Relaxed structures: Pnma SrSnO3(010) on P21/c Ca3WO6(001)

1 cell of SrSnO3(010) on 1 of Ca3WO6(001), with [001] along [100]; the film is strained by +1.6% and −3.5% in the plane and +1.1% along its normal. The learned potential PET-MAD placed the film on the substrate, for up to three pairs of terminations. DFT then relaxed up to 6 Å on each side of the interface, with the rest of the substrate held and the rest of the film rigid, and the same atoms of each slab alone.

The strained slab of Pnma SrSnO3(010) alone (30 O, 10 Sn and 10 Sr atoms), relaxed in r2SCAN+rVV10:
50
Lattice="5.5181 0 0 0 5.8114 0 0 0 32" pbc="T T F"
O 4.373 1.625 6.712
O 3.871 4.531 6.711
Sn 2.795 2.826 6.988
Sn 5.449 5.731 6.988
O 1.518 1.229 7.19
O 1.208 4.134 7.19
Sr 0.052 2.655 8.936
Sr 2.674 5.56 8.936
O 5.175 0.016 8.995
O 3.069 2.922 8.995
O 1.597 1.168 10.739
O 1.127 4.074 10.739
Sn 2.74 2.854 11.028
Sn 5.504 5.759 11.028
O 4.356 1.63 11.294
O 3.886 4.537 11.294
Sr 2.798 0.159 13.058
O 2.399 2.766 13.057
Sr 5.446 3.063 13.057
O 0.325 5.67 13.058
O 4.347 1.624 14.818
O 3.898 4.528 14.818
Sn 2.742 2.856 15.099
Sn 5.501 5.762 15.099
O 1.585 1.185 15.378
O 1.141 4.091 15.382
O 5.159 0.044 17.141
Sr 0.041 2.648 17.14
O 3.084 2.946 17.141
Sr 2.684 5.556 17.141
O 1.584 1.186 18.902
O 1.14 4.092 18.901
Sn 2.743 2.857 19.182
Sn 5.501 5.763 19.182
O 4.345 1.623 19.463
O 3.896 4.53 19.46
Sr 2.794 0.174 21.2
O 2.41 2.763 21.222
Sr 5.449 3.079 21.199
O 0.315 5.666 21.222
O 4.404 1.675 22.997
O 3.841 4.581 22.998
Sn 2.737 2.848 23.268
Sn 5.508 5.753 23.267
O 1.647 1.121 23.479
O 1.078 4.026 23.481
Sr 5.472 2.601 25.148
Sr 2.774 5.51 25.148
O 5.255 0.051 25.297
O 2.989 2.955 25.298

The interface (15 Ca, 60 O, 10 Sn, 10 Sr and 5 W atoms), relaxed in r2SCAN+rVV10:
100
Lattice="5.5181 0 0 0 5.8114 0 0 0 51.84" pbc="T T F"
O 0.672 5.48 6.563
Ca 2.68 0.311 6.904
O 2.389 2.595 6.885
Ca 0.253 3.37 6.928
O 3.769 4.553 8.179
O 4.558 1.985 8.362
Ca 0.073 0.022 8.691
W 2.929 2.909 8.685
O 1.299 3.881 9.068
O 2.031 1.234 9.168
O 3.476 3.202 10.514
Ca 0.183 2.562 10.639
Ca 2.757 5.456 10.738
O 4.964 0.319 10.898
O 0.994 4.208 12.116
O 1.647 1.016 12.278
W 0.073 0 12.682
Ca 2.833 2.906 12.682
O 4.019 4.796 13.086
O 4.671 1.604 13.248
O 0.702 5.5 14.477
Ca 2.913 0.348 14.625
Ca 5.487 3.253 14.722
O 2.18 2.595 14.871
O 3.729 4.51 16.099
O 4.381 1.89 16.261
Ca 0.049 0 16.665
W 2.808 2.906 16.665
O 1.235 3.922 17.07
O 1.887 1.302 17.232
O 3.436 3.217 18.46
Ca 0.129 2.558 18.609
Ca 2.703 5.464 18.706
O 4.915 0.311 18.854
O 0.945 4.208 20.082
O 1.59 1.022 20.234
Ca 2.8 2.898 20.629
W 0.026 5.809 20.652
O 3.973 4.792 21.078
O 4.625 1.597 21.239
O 0.673 5.489 22.43
Ca 2.859 0.329 22.635
Ca 5.446 3.255 22.713
O 2.181 2.629 22.799
O 3.703 4.495 24.171
O 4.353 1.929 24.287
Ca 0.009 0.014 24.61
W 2.718 2.887 24.596
O 1.18 3.914 24.93
O 1.855 1.252 24.994
O 3.123 3.027 26.589
Sr 0.051 2.624 26.711
Sr 2.705 5.554 26.726
O 5.143 0.098 26.769
O 1.633 1.221 28.441
O 1.156 4.108 28.428
Sn 2.76 2.897 28.733
Sn 5.509 5.802 28.726
O 4.372 1.699 29.025
O 3.895 4.565 29.031
Sr 2.809 0.217 30.767
O 2.396 2.805 30.769
Sr 5.454 3.122 30.771
O 0.34 5.715 30.754
O 4.355 1.67 32.515
O 3.906 4.574 32.515
Sn 2.75 2.902 32.796
Sn 5.508 5.808 32.796
O 1.593 1.231 33.075
O 1.148 4.137 33.078
O 5.167 0.089 34.837
Sr 0.048 2.694 34.837
O 3.092 2.992 34.837
Sr 2.692 5.602 34.838
O 1.592 1.232 36.599
O 1.147 4.137 36.598
Sn 2.75 2.902 36.879
Sn 5.508 5.808 36.879
O 4.353 1.669 37.16
O 3.904 4.576 37.157
Sr 2.805 0.205 38.92
O 2.407 2.811 38.92
Sr 5.453 3.108 38.92
O 0.333 5.716 38.92
O 4.355 1.67 40.681
O 3.906 4.574 40.681
Sn 2.749 2.902 40.953
Sn 5.511 5.807 40.953
O 1.603 1.218 41.238
O 1.138 4.123 41.24
O 5.179 0.074 42.985
Sr 0.061 2.698 43.043
O 3.081 2.978 42.985
Sr 2.683 5.607 43.042
O 1.536 1.274 44.787
O 1.207 4.179 44.787
Sn 2.803 2.878 44.999
Sn 5.46 5.784 44.999
O 4.393 1.688 45.273
O 3.867 4.595 45.273

The strained slab of Pnma SrSnO3(010) alone (30 O, 10 Sn and 10 Sr atoms), relaxed in r2SCAN+rVV10:
50
Lattice="5.5181 0 0 0 5.8114 0 0 0 32" pbc="T T F"
O 5.259 0.098 6.703
O 2.995 3.004 6.703
Sr 5.47 2.645 6.855
Sr 2.784 5.551 6.855
O 1.655 1.159 8.525
O 1.08 4.065 8.525
Sn 2.74 2.889 8.731
Sn 5.513 5.794 8.732
O 4.405 1.715 9.001
O 3.848 4.621 9.001
Sr 2.799 0.217 10.8
O 2.42 2.809 10.782
Sr 5.454 3.123 10.8
O 0.315 5.714 10.782
O 4.351 1.669 12.539
O 3.903 4.573 12.538
Sn 2.747 2.901 12.819
Sn 5.505 5.807 12.82
O 1.59 1.23 13.098
O 1.145 4.136 13.102
O 5.163 0.089 14.861
Sr 0.045 2.693 14.861
O 3.088 2.991 14.861
Sr 2.689 5.601 14.861
O 1.589 1.231 16.623
O 1.144 4.137 16.622
Sn 2.747 2.902 16.902
Sn 5.505 5.808 16.903
O 4.35 1.668 17.184
O 3.901 4.575 17.181
Sr 2.802 0.204 18.944
O 2.404 2.811 18.944
Sr 5.45 3.108 18.944
O 0.33 5.715 18.944
O 4.351 1.669 20.705
O 3.903 4.573 20.704
Sn 2.746 2.901 20.977
Sn 5.508 5.806 20.977
O 1.6 1.217 21.262
O 1.135 4.123 21.264
O 5.176 0.073 23.009
O 3.077 2.977 23.008
Sr 0.058 2.698 23.067
Sr 2.679 5.607 23.066
O 1.533 1.274 24.81
O 1.204 4.178 24.811
Sn 2.8 2.878 25.023
Sn 5.457 5.783 25.023
O 4.39 1.688 25.297
O 3.864 4.595 25.296

The interface (15 Ca, 60 O, 10 Sn, 10 Sr and 5 W atoms), relaxed in r2SCAN+rVV10:
100
Lattice="5.5181 0 0 0 5.8114 0 0 0 51.84" pbc="T T F"
O 0.672 5.48 6.587
Ca 2.68 0.311 6.928
O 2.389 2.595 6.909
Ca 0.253 3.37 6.952
O 3.769 4.553 8.203
O 4.558 1.985 8.386
Ca 0.073 0.022 8.715
W 2.929 2.909 8.709
O 1.299 3.881 9.092
O 2.031 1.234 9.192
O 3.476 3.202 10.538
Ca 0.183 2.562 10.663
Ca 2.757 5.456 10.762
O 4.964 0.319 10.922
O 0.994 4.208 12.139
O 1.647 1.016 12.302
W 0.073 0 12.706
Ca 2.833 2.906 12.706
O 4.019 4.796 13.11
O 4.671 1.604 13.272
O 0.702 5.5 14.501
Ca 2.913 0.348 14.649
Ca 5.487 3.253 14.746
O 2.18 2.595 14.894
O 3.729 4.51 16.123
O 4.381 1.89 16.285
Ca 0.049 0 16.689
W 2.808 2.906 16.689
O 1.235 3.922 17.094
O 1.887 1.302 17.256
O 3.436 3.217 18.484
Ca 0.129 2.558 18.633
Ca 2.703 5.464 18.729
O 4.915 0.311 18.878
O 0.945 4.208 20.106
O 1.624 0.997 20.279
Ca 2.788 2.906 20.629
W 0.028 0.023 20.68
O 4.639 1.638 21.147
O 3.982 4.789 21.107
O 0.617 5.55 22.495
Ca 2.855 0.343 22.637
Ca 5.424 3.313 22.648
O 2.063 2.605 22.798
O 4.253 1.848 23.918
O 3.707 4.423 24.097
W 2.774 2.908 24.495
Ca 0.01 0.204 24.764
O 2.088 1.046 24.989
O 1.069 3.666 25.013
O 3.625 2.7 26.389
O 4.378 5.492 26.672
Sn 2.627 0.733 26.928
Sn 5.453 3.665 26.915
O 1.026 2.037 27.376
O 1.433 4.992 27.378
O 3.041 0.943 28.926
O 4.983 3.748 28.931
Sr 5.46 0.537 28.98
Sr 2.553 3.466 28.965
O 1.031 2.016 30.714
O 1.472 4.925 30.693
Sn 2.636 0.787 30.975
Sn 5.381 3.68 30.971
O 3.785 2.453 31.278
O 4.23 5.358 31.252
O 2.285 0.697 33.007
Sr 5.332 0.994 33.007
O 0.211 3.602 33.007
Sr 2.684 3.902 33.007
O 3.784 2.46 34.768
O 4.233 5.367 34.768
Sn 2.628 0.788 35.049
Sn 5.387 3.693 35.049
O 1.027 2.023 35.331
O 1.471 4.928 35.328
Sr 5.445 0.58 37.09
O 2.97 0.878 37.09
Sr 2.57 3.488 37.091
O 5.045 3.787 37.09
O 1.026 2.023 38.851
O 1.47 4.929 38.852
Sn 2.629 0.788 39.132
Sn 5.387 3.694 39.132
O 3.782 2.462 39.41
O 4.231 5.366 39.413
Sr 5.335 1.01 41.149
Sr 2.68 3.917 41.149
O 2.296 0.695 41.171
O 0.201 3.598 41.171
O 3.727 2.512 42.947
O 4.29 5.417 42.946
Sn 2.623 0.779 43.217
Sn 5.394 3.684 43.217
O 0.964 1.958 43.431
O 1.534 4.863 43.428
Sr 5.358 0.532 45.097
Sr 2.66 3.441 45.098
O 2.875 0.886 45.248
O 5.141 3.794 45.247
